Relaxed structures from a DFT study of these cases:
- bis(cyclopentadienyl)ruthenium adsorbed on a full inhibitor layer of butanal (bound by butanal → C4H7O* + ½ H2; 5.6 per nm²) on bare TiN(100)
- the reaction RuCp2 → C10H9Ru* + H* (by C-H scission, with the H going to the surface's N; RuCp2 = bis(cyclopentadienyl)ruthenium) at a full inhibitor layer of butanal (bound by butanal → C4H7O* + ½ H2; 5.6 per nm²) on bare TiN(100)
- the reaction RuCp2 → C10H9Ru* + H* (by C-H scission, on the surface's metal atoms; RuCp2 = bis(cyclopentadienyl)ruthenium) at a full inhibitor layer of butanal (bound by butanal → C4H7O* + ½ H2; 5.6 per nm²) on bare TiN(100)
- the reaction [C4H7O]* + RuCp2 → C5H5* + [C4H7O]Ru(C5H5)* (RuCp2 = bis(cyclopentadienyl)ruthenium) at a full inhibitor layer of butanal (bound by butanal → C4H7O* + ½ H2; 5.6 per nm²) on bare TiN(100)
- bis(cyclopentadienyl)ruthenium adsorbed on a full inhibitor layer of butanal (bound by butanal → C4H7O* + ½ H2; 5.6 per nm²), less one molecule per cell, on bare TiN(100)
- the reaction RuCp2 → C10H9Ru* + H* (by C-H scission, with the H going to the surface's N; RuCp2 = bis(cyclopentadienyl)ruthenium) at a full inhibitor layer of butanal (bound by butanal → C4H7O* + ½ H2; 5.6 per nm²), less one molecule per cell, on bare TiN(100)
- the reaction [C4H7O]* + RuCp2 → C5H5* + [C4H7O]Ru(C5H5)* (RuCp2 = bis(cyclopentadienyl)ruthenium) at a full inhibitor layer of butanal (bound by butanal → C4H7O* + ½ H2; 5.6 per nm²), less one molecule per cell, on bare TiN(100)

They can include metastable forms and reference structures, such as a clean host or a free molecule. Learned potentials proposed many of the starting structures, and made any amorphous part.

A slab (C46H73N80O9RuTi80), relaxed in r2SCAN+rVV10 with the first 80 atoms held:
289
Lattice="13.3585 0 0 0 13.3585 0 0 0 30" pbc="T T F"
N 0 0 6
N 6.679 0 6
Ti 4.676 0.668 6
Ti 11.355 0.668 6
N 2.672 1.336 6
N 9.351 1.336 6
Ti 0.668 2.004 6
Ti 7.347 2.004 6
N 5.343 2.672 6
N 12.023 2.672 6
Ti 3.34 3.34 6
Ti 10.019 3.34 6
N 1.336 4.008 6
N 8.015 4.008 6
Ti 6.011 4.676 6
Ti 12.691 4.676 6
N 4.008 5.343 6
N 10.687 5.343 6
Ti 2.004 6.011 6
Ti 8.683 6.011 6
N 0 6.679 6
N 6.679 6.679 6
Ti 4.676 7.347 6
Ti 11.355 7.347 6
N 2.672 8.015 6
N 9.351 8.015 6
Ti 0.668 8.683 6
Ti 7.347 8.683 6
N 5.343 9.351 6
N 12.023 9.351 6
Ti 3.34 10.019 6
Ti 10.019 10.019 6
N 1.336 10.687 6
N 8.015 10.687 6
Ti 6.011 11.355 6
Ti 12.691 11.355 6
N 4.008 12.023 6
N 10.687 12.023 6
Ti 2.004 12.691 6
Ti 8.683 12.691 6
Ti 0 0 8.112
Ti 6.679 0 8.112
N 4.676 0.668 8.112
N 11.355 0.668 8.112
Ti 2.672 1.336 8.112
Ti 9.351 1.336 8.112
N 0.668 2.004 8.112
N 7.347 2.004 8.112
Ti 5.343 2.672 8.112
Ti 12.023 2.672 8.112
N 3.34 3.34 8.112
N 10.019 3.34 8.112
Ti 1.336 4.008 8.112
Ti 8.015 4.008 8.112
N 6.011 4.676 8.112
N 12.691 4.676 8.112
Ti 4.008 5.343 8.112
Ti 10.687 5.343 8.112
N 2.004 6.011 8.112
N 8.683 6.011 8.112
Ti 0 6.679 8.112
Ti 6.679 6.679 8.112
N 4.676 7.347 8.112
N 11.355 7.347 8.112
Ti 2.672 8.015 8.112
Ti 9.351 8.015 8.112
N 0.668 8.683 8.112
N 7.347 8.683 8.112
Ti 5.343 9.351 8.112
Ti 12.023 9.351 8.112
N 3.34 10.019 8.112
N 10.019 10.019 8.112
Ti 1.336 10.687 8.112
Ti 8.015 10.687 8.112
N 6.011 11.355 8.112
N 12.691 11.355 8.112
Ti 4.008 12.023 8.112
Ti 10.687 12.023 8.112
N 2.004 12.691 8.112
N 8.683 12.691 8.112
Ti 4.691 0.619 10.221
Ti 11.374 0.661 10.214
N 2.676 1.338 10.226
N 9.357 1.328 10.234
Ti 0.657 1.975 10.198
Ti 7.35 2.007 10.203
N 5.34 2.658 10.22
N 12.022 2.679 10.225
Ti 3.354 3.37 10.208
Ti 10 3.365 10.206
N 1.329 4.01 10.229
Ti 6.011 4.67 10.223
Ti 12.667 4.697 10.209
Ti 2.039 6.024 10.221
Ti 8.712 6.01 10.217
N 0.003 6.683 10.247
N 6.686 6.69 10.243
Ti 4.655 7.337 10.225
Ti 11.335 7.366 10.231
N 2.666 8.027 10.25
Ti 0.651 8.686 10.232
Ti 7.361 8.726 10.235
Ti 3.37 10.025 10.226
Ti 10.026 9.995 10.24
N 1.338 10.68 10.233
Ti 6.01 11.347 10.219
Ti 12.682 11.358 10.227
N 10.678 12.019 10.244
Ti 1.994 12.683 10.212
Ti 8.646 12.659 10.248
N 8.012 4.011 10.269
N 4.012 5.346 10.268
N 10.692 5.353 10.265
N 9.344 8.014 10.282
N 5.349 9.344 10.278
N 12.021 9.354 10.273
N 8.018 10.686 10.283
N 4.006 12.017 10.261
N 0.003 13.352 10.262
N 6.679 13.355 10.267
Ti 2.658 1.322 12.197
Ti 9.447 1.342 12.218
Ti 5.253 2.709 12.204
Ti 12.053 2.685 12.205
Ti 1.36 4.016 12.207
Ti 0.004 6.684 12.23
Ti 6.645 6.676 12.213
Ti 1.318 10.696 12.212
Ti 10.701 12.032 12.241
N 4.639 0.673 12.283
N 11.36 0.675 12.338
N 0.675 2.024 12.315
N 7.359 2.042 12.28
N 3.317 3.32 12.334
N 10.044 3.327 12.29
N 6.015 4.677 12.319
N 12.723 4.67 12.317
N 8.674 6 12.299
N 4.675 7.316 12.292
N 11.381 7.349 12.321
Ti 2.684 7.991 12.328
N 0.675 8.687 12.34
N 7.326 8.677 12.336
N 3.318 10.042 12.264
N 10.032 10.019 12.328
N 12.7 11.371 12.329
N 1.998 12.694 12.303
N 1.995 6.01 12.355
N 6.004 11.364 12.352
N 8.686 12.701 12.35
Ti 6.63 13.282 12.387
Ti 13.357 0.028 12.524
Ti 8.038 4.068 12.528
Ti 10.713 5.313 12.508
Ti 9.361 7.99 12.536
Ti 5.351 9.368 12.451
Ti 4.009 5.325 12.556
Ti 12.03 9.356 12.596
Ti 8.043 10.675 12.6
Ti 3.963 12.041 12.572
H 7.233 1.73 13.283
H 8.821 1.114 14.223
O 8.098 3.738 14.317
O 10.852 5.255 14.344
O 4.963 9.175 14.332
O 0.114 0.223 14.383
O 4.074 5.151 14.391
O 9.229 7.774 14.38
O 12.029 9.443 14.41
O 8.065 10.627 14.436
O 3.826 12.067 14.404
C 6.378 0.718 14.498
H 5.568 2.846 14.538
H 10.094 12.605 14.565
H 8.12 6.075 14.722
C 3.7 9.072 14.683
H 3.452 6.979 14.841
C 2.961 7.94 14.846
H 11.32 1.554 14.867
H 0.872 2.074 14.863
H 3.196 10.018 14.859
C 5.678 1.867 15.008
C 9.202 1.674 15.09
C 8.562 6.955 15.198
H 1.097 8.947 15.193
C 0.475 1.139 15.278
C 8.697 3 15.302
C 11.572 5.745 15.346
H 11.72 6.831 15.323
H 0.99 7.205 15.301
H 7.041 9.151 15.418
H 2.204 12.834 15.397
C 10.541 1.143 15.524
C 1.633 8.061 15.545
C 3.091 12.213 15.51
H 6.794 12.16 15.54
H 11.621 12.607 15.487
C 10.6 12.981 15.468
C 4.456 4.879 15.634
C 11.546 9.589 15.646
C 7.631 10.052 15.561
C 6.375 13.145 15.581
H 5.528 4.7 15.761
H 10.499 9.304 15.754
H 9.245 3.651 15.984
C 5.181 1.599 16.324
Ru 7.457 1.56 16.314
H 11.869 3.931 16.347
C 12.065 5.003 16.348
H 10.046 12.525 16.287
H 10.813 1.485 16.526
H 2.562 5.021 16.511
C 8.418 7.137 16.516
H 13.3 10.344 16.516
C 0.39 0.97 16.602
C 5.618 0.311 16.676
C 3.621 4.83 16.682
C 12.267 10.042 16.678
C 3.388 11.641 16.685
C 7.833 10.563 16.784
H 4.291 11.035 16.754
H 4.609 2.279 16.934
H 7.408 5.301 16.879
H 8.403 11.482 16.882
H 13.323 0.04 16.972
H 8.885 8 16.982
H 1.131 2.899 17.096
C 1.839 8.147 17.058
H 13.135 6.604 17.218
H 2.53 8.962 17.282
C 7.532 6.278 17.361
H 6.524 6.719 17.395
H 2.279 7.228 17.443
C 12.788 5.611 17.504
C 0.862 1.967 17.606
H 0.903 8.334 17.588
H 5.453 13.186 17.622
H 9.588 2.567 17.7
H 0.324 5.023 17.747
H 1.687 12.427 17.668
H 6.728 9.058 17.814
C 2.557 11.815 17.914
C 8.674 2.07 17.985
H 10.635 9.927 18.016
C 7.171 10.038 18.016
H 1.786 1.602 18.078
H 5.152 4.31 18.05
C 4.078 4.519 18.07
C 11.706 10.143 18.058
H 11.497 12.307 18.136
H 9.262 13.29 18.13
H 2.166 10.842 18.239
C 8.494 0.683 18.253
H 12.264 2.625 18.285
H 7.295 3.764 18.343
H 6.327 10.7 18.266
C 7.459 2.7 18.373
H 3.593 3.596 18.422
H 11.091 6.43 18.561
C 13.191 2.227 18.704
H 12.151 9.367 18.698
C 11.94 11.5 18.722
H 8.948 5.526 18.831
C 11.916 5.742 18.755
C 8.032 6.117 18.794
H 4.268 6.558 18.798
H 13.01 11.707 18.815
H 3.617 0.106 18.865
H 11.486 4.782 19.049
C 3.787 5.621 19.089
H 8.895 9.255 19.092
C 3.307 12.442 19.092
C 7.357 0.562 19.16
H 12.944 1.3 19.228
C 6.735 1.772 19.23
H 2.714 5.809 19.172
H 8.246 7.093 19.236
C 8.09 9.976 19.235
H 4.205 11.869 19.339
H 0.204 2.942 19.441
H 7.288 5.63 19.428
H 8.552 10.95 19.419
H 12.494 6.126 19.6
H 7.023 12.996 19.612
H 5.805 1.992 19.735
H 11.507 11.529 19.723
H 2.676 12.47 19.983
H 4.153 5.339 20.078
H 7.539 9.69 20.133

A slab (C46H73N80O9RuTi80), relaxed in r2SCAN+rVV10 with the first 80 atoms held:
289
Lattice="13.3585 0 0 0 13.3585 0 0 0 30" pbc="T T F"
N 0 0 6
N 6.679 0 6
Ti 4.676 0.668 6
Ti 11.355 0.668 6
N 2.672 1.336 6
N 9.351 1.336 6
Ti 0.668 2.004 6
Ti 7.347 2.004 6
N 5.343 2.672 6
N 12.023 2.672 6
Ti 3.34 3.34 6
Ti 10.019 3.34 6
N 1.336 4.008 6
N 8.015 4.008 6
Ti 6.011 4.676 6
Ti 12.691 4.676 6
N 4.008 5.343 6
N 10.687 5.343 6
Ti 2.004 6.011 6
Ti 8.683 6.011 6
N 0 6.679 6
N 6.679 6.679 6
Ti 4.676 7.347 6
Ti 11.355 7.347 6
N 2.672 8.015 6
N 9.351 8.015 6
Ti 0.668 8.683 6
Ti 7.347 8.683 6
N 5.343 9.351 6
N 12.023 9.351 6
Ti 3.34 10.019 6
Ti 10.019 10.019 6
N 1.336 10.687 6
N 8.015 10.687 6
Ti 6.011 11.355 6
Ti 12.691 11.355 6
N 4.008 12.023 6
N 10.687 12.023 6
Ti 2.004 12.691 6
Ti 8.683 12.691 6
Ti 0 0 8.112
Ti 6.679 0 8.112
N 4.676 0.668 8.112
N 11.355 0.668 8.112
Ti 2.672 1.336 8.112
Ti 9.351 1.336 8.112
N 0.668 2.004 8.112
N 7.347 2.004 8.112
Ti 5.343 2.672 8.112
Ti 12.023 2.672 8.112
N 3.34 3.34 8.112
N 10.019 3.34 8.112
Ti 1.336 4.008 8.112
Ti 8.015 4.008 8.112
N 6.011 4.676 8.112
N 12.691 4.676 8.112
Ti 4.008 5.343 8.112
Ti 10.687 5.343 8.112
N 2.004 6.011 8.112
N 8.683 6.011 8.112
Ti 0 6.679 8.112
Ti 6.679 6.679 8.112
N 4.676 7.347 8.112
N 11.355 7.347 8.112
Ti 2.672 8.015 8.112
Ti 9.351 8.015 8.112
N 0.668 8.683 8.112
N 7.347 8.683 8.112
Ti 5.343 9.351 8.112
Ti 12.023 9.351 8.112
N 3.34 10.019 8.112
N 10.019 10.019 8.112
Ti 1.336 10.687 8.112
Ti 8.015 10.687 8.112
N 6.011 11.355 8.112
N 12.691 11.355 8.112
Ti 4.008 12.023 8.112
Ti 10.687 12.023 8.112
N 2.004 12.691 8.112
N 8.683 12.691 8.112
Ti 4.691 0.62 10.222
Ti 11.375 0.661 10.215
N 2.676 1.338 10.226
N 9.357 1.328 10.235
Ti 0.657 1.975 10.2
Ti 7.349 2.006 10.204
N 5.34 2.658 10.22
N 12.022 2.679 10.226
Ti 3.355 3.371 10.21
Ti 10.001 3.366 10.208
N 1.329 4.01 10.23
Ti 6.011 4.669 10.224
Ti 12.667 4.696 10.21
Ti 2.039 6.023 10.222
Ti 8.713 6.01 10.218
N 0.003 6.683 10.246
N 6.686 6.69 10.243
Ti 4.654 7.336 10.225
Ti 11.335 7.366 10.231
N 2.666 8.026 10.248
Ti 0.651 8.686 10.231
Ti 7.358 8.726 10.233
Ti 3.371 10.025 10.224
Ti 10.026 9.994 10.237
N 1.338 10.68 10.232
Ti 6.01 11.348 10.218
Ti 12.683 11.358 10.225
N 10.678 12.019 10.243
Ti 1.995 12.683 10.211
Ti 8.646 12.659 10.247
N 8.012 4.011 10.27
N 4.012 5.346 10.269
N 10.692 5.353 10.267
N 9.343 8.014 10.281
N 5.348 9.344 10.278
N 12.021 9.354 10.272
N 8.018 10.687 10.282
N 4.006 12.018 10.26
N 0.003 13.352 10.261
N 6.679 13.355 10.267
Ti 2.656 1.322 12.198
Ti 9.448 1.341 12.219
Ti 5.253 2.709 12.206
Ti 12.053 2.684 12.206
Ti 1.361 4.016 12.209
Ti 0.004 6.684 12.228
Ti 6.644 6.677 12.211
Ti 1.319 10.695 12.21
Ti 10.702 12.031 12.238
N 4.639 0.673 12.284
N 11.362 0.674 12.341
N 0.675 2.022 12.32
N 7.359 2.041 12.283
N 3.318 3.322 12.338
N 10.045 3.328 12.291
N 6.016 4.677 12.318
N 12.724 4.669 12.317
N 8.674 6.003 12.303
N 4.674 7.316 12.293
N 11.38 7.349 12.32
Ti 2.682 7.988 12.325
N 0.675 8.687 12.339
N 7.321 8.678 12.331
N 3.317 10.044 12.258
N 10.032 10.02 12.323
N 12.7 11.37 12.326
N 1.999 12.694 12.299
N 1.996 6.01 12.357
N 6.004 11.363 12.354
N 8.687 12.701 12.35
Ti 6.632 13.279 12.389
Ti 0 0.023 12.523
Ti 8.039 4.069 12.53
Ti 10.716 5.316 12.509
Ti 9.356 7.995 12.53
Ti 5.347 9.37 12.453
Ti 4.01 5.326 12.568
Ti 12.029 9.356 12.593
Ti 8.044 10.674 12.598
Ti 3.963 12.042 12.575
H 7.241 1.735 13.285
H 8.821 1.103 14.233
O 8.098 3.736 14.319
O 10.86 5.258 14.344
O 4.934 9.185 14.332
O 0.131 0.186 14.383
O 4.083 5.153 14.401
O 9.21 7.811 14.376
O 12.024 9.445 14.407
O 8.078 10.608 14.429
O 3.831 12.066 14.404
C 6.379 0.704 14.504
H 5.605 2.848 14.529
H 10.131 12.608 14.576
H 8.159 6.081 14.727
C 3.665 9.075 14.666
H 3.144 10.019 14.803
H 11.32 1.573 14.876
H 0.695 2.095 14.898
H 3.455 6.986 14.873
C 2.945 7.937 14.855
C 5.693 1.868 15.002
C 9.203 1.672 15.094
C 8.626 6.946 15.206
H 1.069 8.927 15.182
C 0.432 1.106 15.295
C 8.7 2.997 15.301
H 0.972 7.183 15.278
C 11.549 5.727 15.377
H 11.706 6.811 15.376
H 7.023 9.169 15.437
C 10.545 1.154 15.533
C 1.607 8.043 15.535
H 11.647 12.632 15.514
H 2.402 13.017 15.527
C 10.622 12.994 15.482
C 11.531 9.6 15.637
C 7.647 10.05 15.563
C 3.174 12.249 15.552
H 6.769 12.15 15.57
C 6.362 13.143 15.598
C 4.361 4.854 15.665
H 10.478 9.335 15.735
H 5.424 4.706 15.882
H 9.255 3.648 15.978
C 5.196 1.621 16.321
Ru 7.46 1.56 16.325
H 10.066 12.537 16.299
H 11.793 3.896 16.361
H 2.395 4.913 16.381
C 11.998 4.965 16.386
H 10.809 1.503 16.534
C 8.622 7.026 16.542
H 13.291 10.321 16.521
C 0.433 0.886 16.615
C 3.441 4.746 16.636
C 5.614 0.331 16.688
H 7.606 5.181 16.725
C 12.252 10.038 16.677
H 4.225 10.82 16.664
C 3.423 11.557 16.673
C 7.884 10.568 16.776
H 4.635 2.315 16.925
H 8.49 11.466 16.852
H 9.108 7.866 17.032
H 0.152 13.257 16.971
H 1.008 2.867 17.116
C 1.79 8.115 17.051
H 13.015 6.553 17.346
H 2.46 8.941 17.3
C 7.986 5.971 17.382
H 2.242 7.199 17.429
C 0.808 1.918 17.624
C 12.67 5.545 17.586
H 0.842 8.275 17.569
H 5.436 13.215 17.636
H 9.559 2.626 17.712
H 6.034 6.873 17.676
H 0.203 4.961 17.842
H 6.639 9.184 17.799
C 2.663 11.745 17.949
H 2.126 12.696 17.918
C 8.661 2.099 17.996
C 3.785 4.38 18.044
H 8.75 5.497 18.015
H 10.611 9.946 18.008
C 7.189 10.105 18.012
H 1.891 10.968 18.037
H 1.752 1.631 18.112
H 4.864 4.214 18.114
C 11.685 10.146 18.054
H 11.516 12.314 18.13
H 9.314 13.338 18.129
C 8.524 0.705 18.256
H 12.161 2.444 18.278
H 3.31 3.421 18.295
C 6.86 6.486 18.279
H 6.429 10.856 18.274
C 7.428 2.691 18.396
H 7.225 3.749 18.37
H 10.917 6.295 18.608
C 13.106 2.105 18.709
H 12.114 9.362 18.695
C 11.939 11.498 18.719
C 11.748 5.615 18.807
H 13.011 11.687 18.821
H 6.466 5.696 18.923
H 3.838 6.366 18.927
H 7.212 7.288 18.929
H 11.328 4.636 19.047
C 3.354 5.403 19.095
H 2.273 5.561 19.072
H 8.814 9.11 19.07
C 7.396 0.544 19.167
H 12.911 1.163 19.227
C 6.738 1.735 19.248
C 8.1 9.922 19.224
H 4.092 10.731 19.231
C 3.538 11.673 19.2
H 4.264 12.488 19.234
H 8.673 10.832 19.419
H 0.062 2.84 19.452
H 7.093 12.965 19.612
H 12.285 5.976 19.687
H 11.499 11.535 19.718
H 5.803 1.923 19.758
H 3.619 5.059 20.097
H 7.521 9.693 20.122
H 2.93 11.732 20.105

A slab (C36H63N80O9Ti80), relaxed in r2SCAN+rVV10 with the first 80 atoms held:
268
Lattice="13.3585 0 0 0 13.3585 0 0 0 27.5" pbc="T T F"
N 0 0 6
N 6.679 0 6
Ti 4.676 0.668 6
Ti 11.355 0.668 6
N 2.672 1.336 6
N 9.351 1.336 6
Ti 0.668 2.004 6
Ti 7.347 2.004 6
N 5.343 2.672 6
N 12.023 2.672 6
Ti 3.34 3.34 6
Ti 10.019 3.34 6
N 1.336 4.008 6
N 8.015 4.008 6
Ti 6.011 4.676 6
Ti 12.691 4.676 6
N 4.008 5.343 6
N 10.687 5.343 6
Ti 2.004 6.011 6
Ti 8.683 6.011 6
N 0 6.679 6
N 6.679 6.679 6
Ti 4.676 7.347 6
Ti 11.355 7.347 6
N 2.672 8.015 6
N 9.351 8.015 6
Ti 0.668 8.683 6
Ti 7.347 8.683 6
N 5.343 9.351 6
N 12.023 9.351 6
Ti 3.34 10.019 6
Ti 10.019 10.019 6
N 1.336 10.687 6
N 8.015 10.687 6
Ti 6.011 11.355 6
Ti 12.691 11.355 6
N 4.008 12.023 6
N 10.687 12.023 6
Ti 2.004 12.691 6
Ti 8.683 12.691 6
Ti 0 0 8.112
Ti 6.679 0 8.112
N 4.676 0.668 8.112
N 11.355 0.668 8.112
Ti 2.672 1.336 8.112
Ti 9.351 1.336 8.112
N 0.668 2.004 8.112
N 7.347 2.004 8.112
Ti 5.343 2.672 8.112
Ti 12.023 2.672 8.112
N 3.34 3.34 8.112
N 10.019 3.34 8.112
Ti 1.336 4.008 8.112
Ti 8.015 4.008 8.112
N 6.011 4.676 8.112
N 12.691 4.676 8.112
Ti 4.008 5.343 8.112
Ti 10.687 5.343 8.112
N 2.004 6.011 8.112
N 8.683 6.011 8.112
Ti 0 6.679 8.112
Ti 6.679 6.679 8.112
N 4.676 7.347 8.112
N 11.355 7.347 8.112
Ti 2.672 8.015 8.112
Ti 9.351 8.015 8.112
N 0.668 8.683 8.112
N 7.347 8.683 8.112
Ti 5.343 9.351 8.112
Ti 12.023 9.351 8.112
N 3.34 10.019 8.112
N 10.019 10.019 8.112
Ti 1.336 10.687 8.112
Ti 8.015 10.687 8.112
N 6.011 11.355 8.112
N 12.691 11.355 8.112
Ti 4.008 12.023 8.112
Ti 10.687 12.023 8.112
N 2.004 12.691 8.112
N 8.683 12.691 8.112
Ti 4.67 0.65 10.22
Ti 11.36 0.661 10.229
N 2.674 1.337 10.225
Ti 0.663 1.972 10.209
Ti 7.352 2.021 10.219
N 5.344 2.661 10.242
N 12.021 2.675 10.228
Ti 3.363 3.357 10.199
Ti 10.002 3.35 10.212
N 1.33 4.008 10.232
Ti 6.012 4.658 10.23
Ti 12.661 4.698 10.206
Ti 2.035 6.025 10.232
Ti 8.718 6.008 10.225
N 0.001 6.685 10.246
N 6.688 6.682 10.247
Ti 4.659 7.346 10.221
Ti 11.336 7.373 10.237
Ti 0.652 8.688 10.233
Ti 7.362 8.717 10.227
Ti 3.366 10.019 10.227
Ti 10.026 10.002 10.249
N 1.336 10.682 10.238
Ti 5.998 11.335 10.216
Ti 12.674 11.364 10.237
N 10.681 12.019 10.246
Ti 2.003 12.682 10.219
Ti 8.684 12.664 10.231
N 6.681 13.355 10.236
N 9.351 1.331 10.251
N 8.013 4.013 10.267
N 4.015 5.344 10.262
N 10.691 5.353 10.265
N 2.667 8.024 10.254
N 9.344 8.017 10.279
N 5.348 9.341 10.27
N 12.022 9.357 10.28
N 8.017 10.689 10.277
N 4.007 12.023 10.258
N 0 13.353 10.266
Ti 6.669 0.001 12.211
Ti 2.674 1.332 12.201
Ti 12.039 2.672 12.205
Ti 1.346 4.019 12.205
Ti 0.014 6.684 12.23
Ti 6.667 6.662 12.216
Ti 1.326 10.693 12.218
N 4.673 0.674 12.325
N 11.354 0.691 12.328
Ti 9.346 1.344 12.309
N 0.678 2.021 12.331
N 7.327 1.978 12.303
Ti 5.335 2.677 12.303
N 3.315 3.323 12.266
N 10.044 3.338 12.275
N 6.04 4.673 12.323
N 12.721 4.669 12.313
N 8.676 5.998 12.304
N 4.682 7.313 12.287
N 11.374 7.355 12.321
Ti 2.685 7.986 12.335
N 0.679 8.687 12.348
N 7.322 8.68 12.314
N 3.322 10.041 12.271
N 10.018 10.025 12.337
N 5.991 11.364 12.3
N 12.699 11.372 12.333
Ti 10.686 12.048 12.265
N 2.007 12.694 12.311
N 8.675 12.705 12.323
Ti 8.015 3.99 12.444
Ti 3.994 5.326 12.448
N 1.999 6.002 12.381
Ti 0.013 0.022 12.525
Ti 10.699 5.327 12.497
Ti 9.352 8.021 12.53
Ti 5.346 9.354 12.453
Ti 12.033 9.36 12.609
Ti 7.993 10.697 12.56
Ti 4.004 12.041 12.56
O 10.849 5.289 14.333
O 4.975 9.179 14.329
O 0.062 0.175 14.388
O 8.206 3.623 14.357
O 4.149 4.963 14.351
O 9.18 7.872 14.378
O 12.048 9.421 14.429
O 7.848 10.768 14.368
O 3.918 12.088 14.394
H 11.185 12.738 14.39
H 8.045 0.937 14.704
C 3.727 9.007 14.713
H 3.577 2.404 14.78
C 9.107 2.772 14.788
C 4.943 4.007 14.794
H 8.319 6.048 14.761
H 3.652 6.901 14.838
C 9.007 1.41 14.883
H 0.487 2.115 14.926
C 4.617 2.693 14.932
C 3.081 7.82 14.88
H 3.176 9.926 14.92
H 9.584 12.024 14.864
H 10.051 3.233 15.098
H 5.956 4.317 15.072
H 5.483 0.75 15.222
H 11.728 6.909 15.226
C 8.531 7.032 15.188
C 10.436 12.623 15.186
C 0.224 1.12 15.311
H 1.185 6.914 15.341
C 11.466 5.857 15.364
H 1.171 8.668 15.376
H 2.347 12.96 15.392
C 3.204 12.292 15.505
C 1.777 7.793 15.628
C 7.383 10.561 15.598
C 10.015 0.64 15.697
C 5.496 1.743 15.689
H 6.523 2.113 15.657
C 11.655 9.415 15.703
H 10.905 1.259 15.841
H 6.989 9.561 15.767
H 10.657 9.005 15.862
H 10.952 12.058 15.962
H 7.778 12.481 16.341
C 11.721 5.23 16.52
H 5.451 6.798 16.481
C 8.185 7.282 16.457
H 0.022 10.296 16.505
C 0.095 0.917 16.628
H 11.418 4.192 16.633
C 7.391 11.489 16.562
H 9.591 0.497 16.701
C 12.403 9.866 16.718
H 4.331 11.037 16.737
C 3.469 11.698 16.677
H 7.457 5.314 16.763
H 8.424 8.244 16.906
H 13.171 13.281 16.965
C 5.049 1.609 17.146
C 2.043 7.761 17.136
H 4.007 1.288 17.206
H 0.479 2.939 17.161
C 7.411 6.288 17.262
C 5.948 6.7 17.449
H 2.598 6.861 17.413
H 12.582 6.94 17.411
H 2.649 8.624 17.423
H 5.655 0.867 17.67
C 0.286 1.982 17.657
H 5.143 2.567 17.663
C 12.282 5.932 17.709
H 1.117 7.783 17.712
H 1.883 12.66 17.706
C 2.606 11.86 17.887
H 5.4 5.966 18.046
H 5.872 7.667 17.955
H 6.499 10.217 18.011
H 2.016 10.944 18.035
C 6.939 11.218 17.958
H 11.538 2.359 18.051
H 13.185 5.424 18.071
C 11.946 9.828 18.139
H 7.877 6.155 18.246
H 10.951 9.372 18.185
H 6.145 11.92 18.235
H 1.179 1.762 18.259
H 11.246 11.884 18.277
H 10.39 6.593 18.525
C 12.447 2.105 18.6
H 12.608 9.175 18.724
C 11.263 6.023 18.848
H 8.862 10.607 18.76
C 11.926 11.208 18.8
H 12.922 11.657 18.786
H 8.537 12.331 18.922
C 8.08 11.34 18.97
H 12.264 1.161 19.118
H 10.919 5.03 19.147
H 3.96 13.054 19.103
C 3.383 12.131 19.175
H 12.615 2.876 19.355
H 4.08 11.317 19.387
H 11.692 6.51 19.727
H 11.602 11.143 19.841
H 7.726 11.184 19.992
H 2.705 12.219 20.026
